Relaxed crystal structures

InF3 (R-3c), no spin, relaxed in r2SCAN+rVV10:
{"group": "R-3c", "cell": {"a": 5.129, "c": 14.719}, "sites": [["In", "6b", 0, 0, 0], ["F", "18e", 0.652, 0, 0.25]]}

Mg3As2 (P-3m1), no spin, relaxed in r2SCAN+rVV10:
{"group": "P-3m1", "cell": {"a": 4.251, "c": 6.711}, "sites": [["Mg", "1a", 0, 0, 0], ["Mg", "2d", "1/3", "2/3", 0.642], ["As", "2d", "1/3", "2/3", 0.2324]]}

InAs (P63mc), relaxed in r2SCANh:
{"group": "P6_3mc", "cell": {"a": 4.301, "c": 7.052}, "sites": [["In", "2b", "1/3", "2/3", 0], ["As", "2b", "1/3", "2/3", 0.3744]]}
